Relaxed structures from a DFT study of a vacancy of O next to a vacancy of O in LaAlO3 (R-3c)

They can include metastable forms and reference structures, such as a clean host or a free molecule. Learned potentials proposed many of the starting structures, and made any amorphous part.

A periodic cell (Al32La32O94, charge +1, net moment 1 μB), relaxed in HSE06:
158
Lattice="0 0 -13.0697 0 -12.3752 4.3566 -10.7172 6.1876 4.3566" pbc="T T T"
Al -2.682 -1.541 -10.889
O -0.186 -4.654 -9.814
O -2.868 0.007 -9.816
O -6.614 2.178 -9.787
La -8.034 4.638 -9.801
O -1.238 -2.138 -9.748
Al -0.015 -3.17 -8.767
Al -8.044 1.547 -8.707
Al -2.689 1.552 -8.725
O -1.421 -8.648 -7.63
La -5.356 -6.189 -7.619
O -2.491 -6.168 -7.637
O -4.096 -4.01 -7.628
O -1.397 -3.663 -7.603
La -8.04 -1.543 -7.62
O -5.198 -1.544 -7.627
La -2.709 -1.545 -7.629
O -6.797 0.624 -7.615
O -1.421 0.625 -7.649
O -4.113 0.926 -7.632
O -7.888 3.09 -7.595
La -5.366 3.094 -7.627
O -9.468 5.264 -7.615
Al -5.36 -9.279 -6.532
Al -0.01 -9.286 -6.533
Al -2.677 -4.634 -6.532
Al -5.361 0.003 -6.536
La -0.011 -12.356 -5.467
O -1.274 -10.192 -5.462
O -3.931 -5.569 -5.451
O -1.234 -0.953 -5.497
O -3.924 -0.617 -5.455
O -5.532 1.551 -5.452
O -3.94 -9.895 -5.446
O -5.538 -7.727 -5.447
La -2.683 -7.735 -5.448
O -0.17 -7.737 -5.446
O -9.286 -5.57 -5.443
O -6.613 -5.254 -5.439
O -1.252 -5.266 -5.448
O -8.219 -3.092 -5.447
La -5.359 -3.091 -5.442
O -2.861 -3.098 -5.44
O -6.61 -0.918 -5.437
O -9.293 -0.62 -5.438
La -8.023 1.545 -5.447
O -9.315 3.755 -5.388
Al -5.358 -6.185 -4.357
Al -0.002 -6.19 -4.354
Al -2.678 -1.551 -4.365
Al -8.039 -1.547 -4.355
Al -5.361 3.093 -4.356
O -2.505 -9.283 -3.268
La -0.009 -9.261 -3.272
O -4.112 -7.115 -3.266
O -6.792 -6.805 -3.261
O -1.428 -6.812 -3.271
O -10.54 -4.636 -3.271
La -8.039 -4.641 -3.292
O -5.176 -4.64 -3.264
La -2.681 -4.64 -3.267
O -6.786 -2.473 -3.27
O -1.421 -2.472 -3.275
O -4.105 -2.161 -3.271
La -10.716 -0.022 -3.259
O -7.884 0.009 -3.267
La -5.361 0.003 -3.268
O -2.485 -0.003 -3.289
O -4.103 2.166 -3.275
O -6.783 2.455 -3.271
O -9.452 -2.183 -3.242
O -9.484 2.229 -3.25
Al -0.003 -12.367 -2.176
Al -8.045 -7.726 -2.164
Al -2.679 -7.734 -2.181
Al -5.35 -3.086 -2.182
Al -2.674 1.542 -2.19
Al -8.035 1.552 -2.173
La -2.684 -10.82 -1.099
O -0.128 -10.819 -1.141
O -3.932 -8.657 -1.09
O -6.618 -8.355 -1.087
O -1.249 -8.358 -1.095
O -8.215 -6.172 -1.066
La -5.342 -6.203 -1.1
O -2.858 -6.185 -1.095
La 0 -6.189 -1.085
O -6.595 -4.008 -1.09
O -1.247 -4.016 -1.082
O -3.921 -3.702 -1.086
La -8.041 -1.535 -1.092
O -5.539 -1.545 -1.097
La -2.678 -1.544 -1.094
O -0.172 -1.546 -1.091
O -9.295 0.623 -1.093
O -3.928 0.618 -1.097
O -6.613 0.915 -1.087
La -10.71 3.065 -1.061
O -8.199 3.082 -1.076
La -5.356 3.088 -1.088
O -9.323 -3.76 -1.03
Al -7.972 -4.623 -0.049
Al -2.681 -4.641 0.001
Al -5.359 -0.008 -0.006
Al -0.001 0 -0.001
Al -8.027 4.632 0.003
O -1.422 -9.918 1.064
La -8.029 -7.736 1.101
O -5.189 -7.73 1.085
La -2.678 -7.744 1.086
O -6.84 -5.565 1.113
O -1.442 -5.58 1.087
O -4.131 -5.255 1.079
O -7.917 -3.145 1.108
La -5.354 -3.081 1.096
O -2.491 -3.102 1.115
O -9.467 -0.93 1.088
O -4.111 -0.936 1.081
O -6.795 -0.652 1.077
O -1.434 -0.629 1.081
O -10.538 1.545 1.09
La -8.03 1.543 1.095
O -5.19 1.536 1.094
La -2.684 1.55 1.083
O -6.783 3.71 1.096
O -9.461 4.018 1.091
La -10.706 6.18 1.096
Al -5.364 -6.192 2.182
Al -0.006 -6.198 2.174
Al -8.046 -1.551 2.184
Al -10.715 3.093 2.179
O -9.278 -6.831 3.245
O -1.247 -11.451 3.259
O -2.848 -9.284 3.258
La -0.005 -9.283 3.261
O -6.598 -7.118 3.278
O -1.249 -7.118 3.265
O -3.925 -6.809 3.259
La -2.707 -4.653 3.256
La -8.021 -4.631 3.291
O -5.524 -4.643 3.269
O -9.286 -2.458 3.282
O -3.932 -2.47 3.266
O -6.612 -2.18 3.256
O -8.206 0.005 3.262
La -5.367 0.004 3.266
O -9.291 2.476 3.273
Al -2.675 -7.732 4.35
Al -10.709 -3.091 4.352
Al -5.359 -3.093 4.357
O -4.103 -8.354 5.441
O -7.861 -6.191 5.446
O -9.468 -4.029 5.442
O -6.787 -3.718 5.443
O -9.477 0.919 5.441
La -10.715 3.098 5.421
O -10.543 -1.555 5.451
Al -8.038 -4.641 6.535

A periodic cell (Al32La32O94), relaxed in HSE06:
158
Lattice="0 0 -13.0697 0 -12.3752 4.3566 -10.7172 6.1876 4.3566" pbc="T T T"
O -1.434 -0.608 -11.978
O -0.178 -4.654 -9.781
O -1.259 -2.18 -9.792
O -2.868 -0.013 -9.785
Al -0.01 -3.115 -8.728
Al -8.042 1.548 -8.708
O -5.185 -1.525 -7.653
O -1.424 -8.638 -7.623
O -4.102 -8.34 -7.615
O -2.495 -6.164 -7.649
La 0 -6.189 -7.617
O -4.098 -4.001 -7.619
O -6.779 -3.693 -7.6
O -1.41 -3.688 -7.599
La -8.037 -1.544 -7.622
La -2.667 -1.541 -7.63
O -6.79 0.636 -7.613
O -1.419 0.662 -7.633
O -9.468 0.942 -7.609
O -4.105 0.948 -7.612
O -7.872 3.108 -7.629
O -9.461 5.281 -7.616
Al -0.009 -9.285 -6.537
Al -2.679 -4.639 -6.531
Al -5.358 0.002 -6.537
O -1.271 -10.215 -5.479
O -3.94 -9.912 -5.457
O -3.934 -5.581 -5.461
O -6.614 -5.271 -5.45
O -1.254 -5.277 -5.454
O -6.613 -0.942 -5.459
O -1.256 -0.937 -5.486
O -3.932 -0.63 -5.455
O -0.18 -7.754 -5.422
O -5.539 -7.746 -5.425
La -2.679 -7.736 -5.445
O -8.226 -3.109 -5.422
La -5.358 -3.093 -5.448
O -2.86 -3.109 -5.423
O -9.292 -0.631 -5.449
O -5.543 1.533 -5.427
La -8.033 1.554 -5.44
O -9.31 3.734 -5.431
Al -2.686 -10.819 -4.37
Al -5.359 -6.185 -4.356
Al -0.002 -6.189 -4.354
Al -8.039 -1.546 -4.355
Al -2.68 -1.546 -4.362
Al -5.359 3.095 -4.356
La -5.36 -9.277 -3.266
O -2.502 -9.256 -3.302
O -4.111 -7.097 -3.257
O -6.786 -6.791 -3.252
O -1.433 -6.779 -3.252
O -10.536 -4.612 -3.309
La -8.043 -4.64 -3.278
O -5.179 -4.623 -3.287
La -2.68 -4.634 -3.269
O -6.786 -2.46 -3.262
O -1.418 -2.455 -3.269
O -4.103 -2.15 -3.255
O -7.864 0.021 -3.29
La -5.359 0.006 -3.271
O -2.491 0.013 -3.299
O -9.463 2.214 -3.255
O -4.1 2.178 -3.266
La -8.073 4.659 -3.264
O -9.456 -2.153 -3.236
O -6.773 2.478 -3.249
Al -8.039 -7.728 -2.175
Al -2.678 -7.734 -2.183
Al -5.358 -3.09 -2.18
Al -2.675 1.543 -2.188
Al -8.032 1.551 -2.174
Al -10.702 6.169 -2.214
La -2.666 -10.831 -1.104
O -0.131 -10.843 -1.107
O -3.932 -8.682 -1.11
O -6.615 -8.371 -1.098
O -1.249 -8.376 -1.105
La -10.713 -6.189 -1.064
O -8.205 -6.196 -1.06
La -5.356 -6.197 -1.089
O -2.862 -6.207 -1.062
La -0.001 -6.191 -1.092
O -6.613 -4.026 -1.102
O -1.256 -4.035 -1.105
O -9.314 -3.759 -1.07
O -3.932 -3.725 -1.096
O -5.543 -1.563 -1.072
O -0.181 -1.563 -1.068
La -8.046 -1.548 -1.088
La -2.678 -1.548 -1.092
O -9.295 0.602 -1.11
O -3.932 0.604 -1.108
O -6.612 0.905 -1.094
La -10.714 3.095 -1.095
O -8.208 3.065 -1.053
La -5.359 3.089 -1.096
Al -8.012 -4.641 -0.02
Al -2.681 -4.64 0
Al -5.36 -0.005 -0.003
Al -8.028 4.63 0.003
O -1.419 -9.899 1.081
O -5.163 -7.715 1.062
La -2.674 -7.737 1.085
O -1.43 -5.553 1.098
O -6.795 -5.545 1.104
O -4.111 -5.237 1.105
La -10.71 -3.11 1.085
O -7.901 -3.108 1.079
La -5.362 -3.09 1.095
O -2.495 -3.078 1.071
La -0.001 -3.083 1.083
O -9.467 -0.917 1.096
O -4.112 -0.918 1.093
O -6.792 -0.624 1.096
La -8.036 1.547 1.091
O -10.528 1.558 1.075
O -5.183 1.556 1.07
O -6.78 3.726 1.099
O -9.453 4.035 1.113
Al -5.359 -6.192 2.18
Al -0.001 -6.187 2.178
Al -8.046 -1.548 2.183
Al -2.683 -1.543 2.176
Al -10.714 3.093 2.177
Al -5.359 3.095 2.178
O -3.938 -2.49 3.245
O -1.25 -11.462 3.25
O -2.853 -9.295 3.278
La -0.003 -9.284 3.263
O -6.608 -7.134 3.254
O -1.252 -7.126 3.253
O -9.291 -6.855 3.253
O -3.929 -6.82 3.258
O -5.536 -4.66 3.294
La -8.043 -4.65 3.259
La -2.689 -4.643 3.263
O -9.288 -2.476 3.265
O -6.614 -2.187 3.252
O -8.216 -0.011 3.287
La -5.363 -0.002 3.269
O -6.616 2.158 3.261
O -9.293 2.463 3.269
La -8.038 4.638 3.267
Al -0.002 -12.373 4.356
Al -2.677 -7.732 4.352
Al -10.708 -3.092 4.35
Al -5.36 -3.092 4.357
La -2.678 -10.826 5.441
La -10.708 -6.191 5.435
O -7.856 -6.173 5.418
La -5.357 -6.184 5.444
O -10.54 -1.533 5.426
O -9.464 -4.009 5.452
Al -8.038 -4.64 6.531
O -9.29 -5.588 7.604

A periodic cell (Al32La32O94, charge +1, net moment 1 μB), relaxed in DD-r2SCAN (22.6% exact exchange):
158
Lattice="0 0 -13.0462 0 -12.3347 4.3487 -10.6821 6.1673 4.3487" pbc="T T T"
Al -2.672 -1.536 -10.868
O -1.263 -7.058 -9.782
O -0.142 -4.637 -9.797
O -3.937 -2.424 -9.78
O -2.815 0.009 -9.799
O -6.61 2.206 -9.766
La -8.008 4.624 -9.782
O -1.252 -2.164 -9.731
Al -0.011 -3.158 -8.75
Al -8.017 1.542 -8.692
Al -2.678 1.546 -8.708
O -1.399 -8.587 -7.613
La -5.339 -6.169 -7.604
La 0.001 -6.19 -7.601
O -2.524 -6.15 -7.618
O -4.065 -3.965 -7.612
O -1.377 -3.687 -7.593
La -8.014 -1.539 -7.606
O -5.221 -1.543 -7.608
La -2.704 -1.542 -7.614
O -6.755 0.654 -7.6
O -1.395 0.653 -7.631
O -4.079 0.884 -7.62
O -7.901 3.079 -7.581
La -5.347 3.085 -7.612
O -9.418 5.279 -7.6
Al -0.008 -9.255 -6.52
Al -5.343 -9.249 -6.519
Al -2.669 -4.619 -6.519
Al -5.343 0.003 -6.523
La -0.011 -12.318 -5.451
O -1.249 -0.915 -5.479
O -1.285 -10.121 -5.443
O -3.945 -9.896 -5.437
O -5.478 -7.701 -5.437
La -2.675 -7.709 -5.437
O -0.126 -7.709 -5.439
O -9.275 -5.514 -5.429
O -3.936 -5.514 -5.436
O -6.609 -5.271 -5.429
O -1.265 -5.28 -5.438
O -8.148 -3.08 -5.439
La -5.342 -3.082 -5.431
O -2.811 -3.086 -5.432
O -6.607 -0.878 -5.423
O -9.28 -0.654 -5.43
O -3.93 -0.648 -5.443
La -7.995 1.538 -5.438
O -5.47 1.549 -5.444
O -9.303 3.774 -5.381
Al -2.669 -1.547 -4.355
Al -5.341 -6.165 -4.347
Al -0.001 -6.169 -4.346
Al -8.012 -1.542 -4.346
Al -5.343 3.083 -4.347
O -2.541 -9.256 -3.257
La -0.009 -9.228 -3.265
O -4.079 -7.058 -3.258
O -6.752 -6.818 -3.255
O -1.405 -6.828 -3.268
O -10.548 -4.623 -3.261
La -8.013 -4.626 -3.283
O -5.202 -4.626 -3.255
La -2.672 -4.625 -3.26
O -6.746 -2.43 -3.261
O -1.399 -2.431 -3.266
O -4.073 -2.191 -3.268
O -7.902 0.007 -3.258
La -5.342 0.002 -3.261
O -2.52 -0.005 -3.278
O -4.071 2.192 -3.266
O -6.742 2.408 -3.268
O -9.404 -2.212 -3.241
O -9.434 2.255 -3.243
La -8.001 4.62 -3.249
Al -0.007 -12.328 -2.164
Al -8.019 -7.701 -2.16
Al -2.671 -7.709 -2.176
Al -5.332 -3.076 -2.177
Al -8.009 1.547 -2.168
Al -2.665 1.538 -2.184
La -2.679 -10.784 -1.095
O -0.088 -10.784 -1.138
O -3.938 -8.591 -1.082
O -6.614 -8.361 -1.084
O -1.264 -8.364 -1.092
O -8.149 -6.15 -1.064
La -5.324 -6.182 -1.096
O -2.806 -6.163 -1.094
La 0 -6.168 -1.082
O -6.591 -3.958 -1.084
O -1.261 -3.966 -1.075
O -3.926 -3.723 -1.084
La -8.012 -1.526 -1.089
O -5.475 -1.538 -1.096
La -2.669 -1.539 -1.091
O -0.129 -1.538 -1.091
O -9.282 0.66 -1.086
O -3.933 0.653 -1.089
O -6.61 0.878 -1.086
La -10.676 3.056 -1.06
O -8.129 3.076 -1.077
La -5.338 3.079 -1.085
O -9.306 -3.778 -1.032
Al -7.945 -4.602 -0.049
Al -2.672 -4.625 0.002
Al -5.341 -0.007 -0.004
Al -0.001 0 0.001
Al -8.001 4.618 0.004
O -1.399 -9.922 1.061
O -5.213 -7.708 1.089
La -2.669 -7.717 1.086
O -6.802 -5.515 1.112
O -1.418 -5.527 1.088
O -4.101 -5.275 1.074
O -7.931 -3.135 1.108
La -5.332 -3.07 1.095
O -2.527 -3.094 1.117
O -9.416 -0.893 1.087
O -4.078 -0.899 1.083
O -6.753 -0.686 1.074
O -1.41 -0.665 1.077
O -10.547 1.538 1.093
La -8.005 1.539 1.094
O -5.215 1.531 1.095
La -2.675 1.545 1.083
O -6.743 3.732 1.097
O -9.413 3.968 1.084
La -10.672 6.161 1.097
Al -5.347 -6.171 2.179
Al -0.005 -6.178 2.171
Al -8.019 -1.546 2.18
Al -10.68 3.083 2.176
O -9.267 -6.837 3.241
O -1.262 -11.446 3.254
O -2.797 -9.251 3.251
La -0.004 -9.252 3.258
O -6.594 -7.056 3.279
O -3.929 -6.817 3.254
La -7.994 -4.615 3.285
O -5.466 -4.624 3.259
La -2.695 -4.638 3.254
O -9.275 -2.413 3.279
O -6.609 -2.204 3.253
O -8.137 0.007 3.255
La -5.348 0.004 3.261
O -9.278 2.435 3.267
Al -2.666 -7.707 4.344
Al -10.675 -3.081 4.345
Al -5.342 -3.083 4.35
O -4.072 -8.362 5.429
O -7.879 -6.173 5.441
O -9.418 -3.982 5.435
O -6.745 -3.743 5.431
O -10.552 -1.551 5.443
O -9.426 0.88 5.429
La -10.68 3.088 5.414
Al -8.012 -4.626 6.524

A periodic cell (Al32La32O94), relaxed in DD-r2SCAN (22.6% exact exchange):
158
Lattice="0 0 -13.0462 0 -12.3347 4.3487 -10.6821 6.1673 4.3487" pbc="T T T"
O -1.406 -0.641 -11.952
O -0.14 -4.642 -9.762
O -1.275 -2.208 -9.77
O -2.819 -0.014 -9.765
Al -0.001 -12.333 -8.696
Al -0.008 -3.11 -8.715
Al -8.015 1.543 -8.692
O -1.395 -8.574 -7.61
O -4.066 -8.345 -7.595
La -5.34 -6.165 -7.61
La 0.001 -6.172 -7.603
O -2.523 -6.142 -7.636
O -4.061 -3.952 -7.608
O -6.733 -3.716 -7.582
O -1.382 -3.707 -7.582
La -8.01 -1.54 -7.608
O -5.208 -1.521 -7.638
La -2.661 -1.538 -7.614
O -6.743 0.671 -7.602
O -1.391 0.69 -7.617
O -9.413 0.905 -7.59
O -4.068 0.91 -7.594
O -7.881 3.099 -7.617
O -9.406 5.298 -7.605
Al -0.007 -9.255 -6.524
Al -2.67 -4.623 -6.519
Al -5.34 0.001 -6.524
O -1.287 -10.147 -5.468
O -3.944 -5.529 -5.455
O -6.614 -0.903 -5.451
O -1.272 -0.903 -5.477
O -3.949 -9.917 -5.443
O -5.483 -7.722 -5.413
La -2.669 -7.71 -5.434
O -0.14 -7.728 -5.412
O -6.615 -5.29 -5.436
O -1.273 -5.296 -5.441
O -8.16 -3.1 -5.41
La -5.341 -3.082 -5.436
O -2.813 -3.1 -5.411
O -9.284 -0.667 -5.436
O -3.942 -0.665 -5.442
La -8.005 1.547 -5.431
O -5.484 1.527 -5.416
O -9.302 3.751 -5.428
Al -2.676 -10.785 -4.36
Al -2.671 -1.542 -4.352
Al -5.341 -6.165 -4.347
Al -0.001 -6.168 -4.345
Al -8.012 -1.541 -4.346
Al -5.342 3.085 -4.346
La -5.342 -9.248 -3.26
O -2.533 -9.228 -3.293
O -4.073 -7.038 -3.253
O -10.539 -4.597 -3.301
La -8.017 -4.626 -3.271
O -5.198 -4.607 -3.282
La -2.67 -4.621 -3.261
O -6.74 -2.415 -3.258
O -1.391 -2.412 -3.263
O -7.877 0.021 -3.284
La -5.34 0.005 -3.263
O -2.52 0.014 -3.293
O -9.41 2.241 -3.253
O -4.063 2.208 -3.262
La -8.046 4.643 -3.256
O -6.74 -6.802 -3.24
O -1.404 -6.793 -3.242
O -9.403 -2.181 -3.228
O -4.066 -2.176 -3.244
O -6.727 2.433 -3.239
Al -8.012 -7.703 -2.169
Al -2.669 -7.709 -2.178
Al -5.339 -3.08 -2.176
Al -8.006 1.546 -2.17
Al -2.666 1.539 -2.182
Al -10.672 6.153 -2.198
La -2.662 -10.793 -1.099
O -0.1 -10.809 -1.098
O -3.943 -8.617 -1.11
O -6.617 -8.379 -1.092
O -1.27 -8.383 -1.097
La -10.676 -6.169 -1.056
O -8.143 -6.175 -1.055
La -5.337 -6.177 -1.086
O -2.814 -6.186 -1.06
La -0.001 -6.17 -1.088
O -6.612 -3.979 -1.104
O -1.274 -3.987 -1.105
O -9.3 -3.778 -1.067
O -3.941 -3.749 -1.09
O -5.485 -1.558 -1.067
O -0.141 -1.558 -1.064
La -8.017 -1.538 -1.086
La -2.669 -1.541 -1.089
O -9.287 0.636 -1.11
O -3.942 0.636 -1.109
O -6.615 0.866 -1.088
La -10.679 3.086 -1.093
O -8.143 3.057 -1.052
La -5.342 3.081 -1.092
Al -7.982 -4.621 -0.022
Al -2.671 -4.625 0.001
Al -5.342 -0.004 -0.002
Al -8.002 4.617 0.004
O -1.391 -9.899 1.087
O -5.184 -7.689 1.062
La -2.666 -7.712 1.085
O -6.752 -5.492 1.099
O -1.402 -5.5 1.093
O -4.075 -5.256 1.106
La -10.674 -3.099 1.084
O -7.908 -3.097 1.076
La -5.341 -3.08 1.094
O -2.525 -3.068 1.071
La 0 -3.073 1.081
O -9.41 -0.876 1.091
O -4.074 -0.878 1.09
O -6.745 -0.655 1.101
La -8.011 1.542 1.09
O -10.533 1.553 1.073
O -5.203 1.552 1.067
O -6.734 3.75 1.095
O -9.4 3.987 1.114
Al -5.342 -6.171 2.177
Al 0 -6.168 2.174
Al -8.019 -1.543 2.179
Al -2.673 -1.537 2.174
Al -10.679 3.083 2.174
Al -5.341 3.085 2.175
O -1.27 -11.461 3.25
O -6.609 -7.075 3.246
O -1.271 -7.07 3.243
O -3.947 -2.447 3.238
O -2.807 -9.266 3.277
La -0.002 -9.253 3.258
O -9.284 -6.86 3.254
O -3.939 -6.833 3.257
La -8.016 -4.633 3.253
O -5.479 -4.644 3.289
La -2.681 -4.628 3.259
O -9.282 -2.434 3.253
O -6.616 -2.216 3.251
O -8.151 -0.012 3.283
La -5.345 -0.001 3.263
O -6.616 2.184 3.251
O -9.285 2.419 3.266
La -8.011 4.624 3.263
Al -2.668 -7.707 4.346
Al -10.674 -3.081 4.344
Al -5.342 -3.083 4.35
La -2.668 -10.792 5.433
La -10.673 -6.171 5.43
O -7.867 -6.153 5.411
O -9.409 -3.959 5.44
O -10.542 -1.527 5.415
Al -8.011 -4.625 6.521
O -9.282 -5.535 7.588

A periodic cell (Al32La32O94, charge +1, net moment 1 μB), relaxed in r2SCAN:
158
Lattice="0 0 -13.1111 0 -12.3986 4.3704 -10.7375 6.1993 4.3704" pbc="T T T"
Al -2.686 -1.544 -10.922
O -0.157 -4.658 -9.851
O -2.846 0.012 -9.852
O -1.264 -7.103 -9.83
O -3.952 -2.446 -9.829
O -1.254 -2.162 -9.775
O -6.639 2.209 -9.814
La -8.05 4.648 -9.83
Al -0.013 -3.176 -8.794
Al -2.693 1.555 -8.752
Al -8.058 1.55 -8.734
O -1.41 -8.646 -7.656
O -2.522 -6.185 -7.652
O -4.091 -4 -7.654
La -2.714 -1.55 -7.652
O -1.405 0.644 -7.675
O -4.105 0.898 -7.657
La -5.367 -6.201 -7.642
La 0.001 -6.221 -7.638
O -1.389 -3.699 -7.631
O -5.232 -1.553 -7.642
La -8.055 -1.547 -7.643
O -6.795 0.643 -7.642
O -7.928 3.091 -7.613
La -5.375 3.1 -7.65
O -9.472 5.292 -7.642
Al -5.37 -9.297 -6.551
Al -0.01 -9.303 -6.552
Al -2.683 -4.643 -6.551
Al -5.37 0.002 -6.555
La -0.012 -12.381 -5.48
O -1.289 -10.181 -5.473
O -3.961 -9.933 -5.459
O -5.522 -7.738 -5.468
La -2.689 -7.749 -5.464
O -0.142 -7.746 -5.469
O -9.317 -5.552 -5.456
O -3.952 -5.552 -5.463
O -6.638 -5.284 -5.452
O -1.268 -5.294 -5.461
O -8.207 -3.093 -5.47
La -5.369 -3.097 -5.458
O -2.841 -3.1 -5.463
O -6.635 -0.892 -5.45
O -1.251 -0.928 -5.507
O -9.324 -0.642 -5.452
O -3.945 -0.636 -5.466
La -8.037 1.547 -5.463
O -5.515 1.559 -5.475
O -9.346 3.787 -5.405
Al -5.368 -6.197 -4.368
Al -0.001 -6.201 -4.368
Al -2.683 -1.555 -4.377
Al -8.054 -1.55 -4.367
Al -5.37 3.099 -4.369
O -2.538 -9.307 -3.269
La -0.009 -9.276 -3.282
O -4.106 -7.109 -3.278
O -1.417 -6.855 -3.284
O -6.792 -6.844 -3.271
O -5.213 -4.653 -3.267
O -10.588 -4.65 -3.274
La -8.055 -4.65 -3.3
La -2.686 -4.649 -3.276
O -6.786 -2.457 -3.281
O -1.412 -2.458 -3.286
O -9.457 -2.215 -3.255
O -4.1 -2.193 -3.284
O -7.927 0.005 -3.27
La -5.369 0.001 -3.278
O -2.517 -0.008 -3.29
O -4.098 2.189 -3.287
O -9.488 2.254 -3.262
O -6.782 2.431 -3.284
La -8.043 4.643 -3.265
Al -0.007 -12.392 -2.176
Al -8.061 -7.741 -2.17
Al -2.684 -7.749 -2.187
Al -5.36 -3.092 -2.188
Al -2.679 1.545 -2.195
Al -8.05 1.555 -2.178
La -2.691 -10.84 -1.101
O -0.1 -10.836 -1.149
O -3.953 -8.645 -1.087
O -6.643 -8.39 -1.087
O -1.265 -8.393 -1.093
O -8.206 -6.179 -1.072
La -5.352 -6.215 -1.101
O -2.836 -6.192 -1.104
La 0 -6.199 -1.087
O -6.62 -3.987 -1.089
O -1.262 -3.996 -1.08
O -3.941 -3.727 -1.085
La -8.055 -1.535 -1.094
O -5.52 -1.543 -1.106
La -2.683 -1.546 -1.097
O -0.145 -1.544 -1.1
O -3.948 0.647 -1.095
O -9.325 0.653 -1.092
O -6.638 0.897 -1.087
La -10.731 3.072 -1.066
O -8.185 3.093 -1.084
La -5.366 3.095 -1.09
O -9.352 -3.786 -1.03
Al -7.985 -4.627 -0.05
Al -2.686 -4.649 0.002
Al -5.369 -0.008 -0.004
Al -0.001 0 0.001
Al -8.042 4.641 0.004
O -1.411 -9.965 1.064
La -2.683 -7.758 1.092
O -5.226 -7.75 1.098
O -6.842 -5.558 1.115
O -1.431 -5.571 1.09
O -4.127 -5.293 1.079
O -7.959 -3.155 1.119
La -5.361 -3.087 1.101
O -2.523 -3.113 1.126
O -9.47 -0.911 1.089
O -4.104 -0.919 1.084
O -6.793 -0.682 1.078
O -1.422 -0.659 1.083
O -10.586 1.544 1.101
La -8.046 1.547 1.1
O -5.227 1.535 1.105
La -2.689 1.553 1.088
O -6.783 3.736 1.099
O -9.467 3.999 1.09
La -10.727 6.192 1.101
Al -5.374 -6.204 2.19
Al -0.005 -6.21 2.182
Al -8.061 -1.553 2.192
Al -10.735 3.1 2.186
O -1.263 -11.491 3.274
O -2.827 -9.296 3.262
La -0.004 -9.3 3.274
O -6.622 -7.103 3.295
O -9.309 -6.863 3.257
O -3.945 -6.838 3.274
La -2.71 -4.661 3.27
La -8.037 -4.639 3.301
O -5.508 -4.646 3.272
O -9.317 -2.433 3.297
O -6.638 -2.201 3.272
O -8.194 0.01 3.267
La -5.376 0.004 3.278
O -9.321 2.463 3.287
Al -2.679 -7.747 4.365
Al -10.73 -3.096 4.367
Al -5.369 -3.099 4.371
La -10.735 3.104 5.44
O -4.098 -8.397 5.456
O -7.905 -6.207 5.471
O -9.472 -4.017 5.458
O -6.786 -3.753 5.458
O -10.591 -1.562 5.476
O -9.481 0.893 5.455
Al -8.054 -4.65 6.557
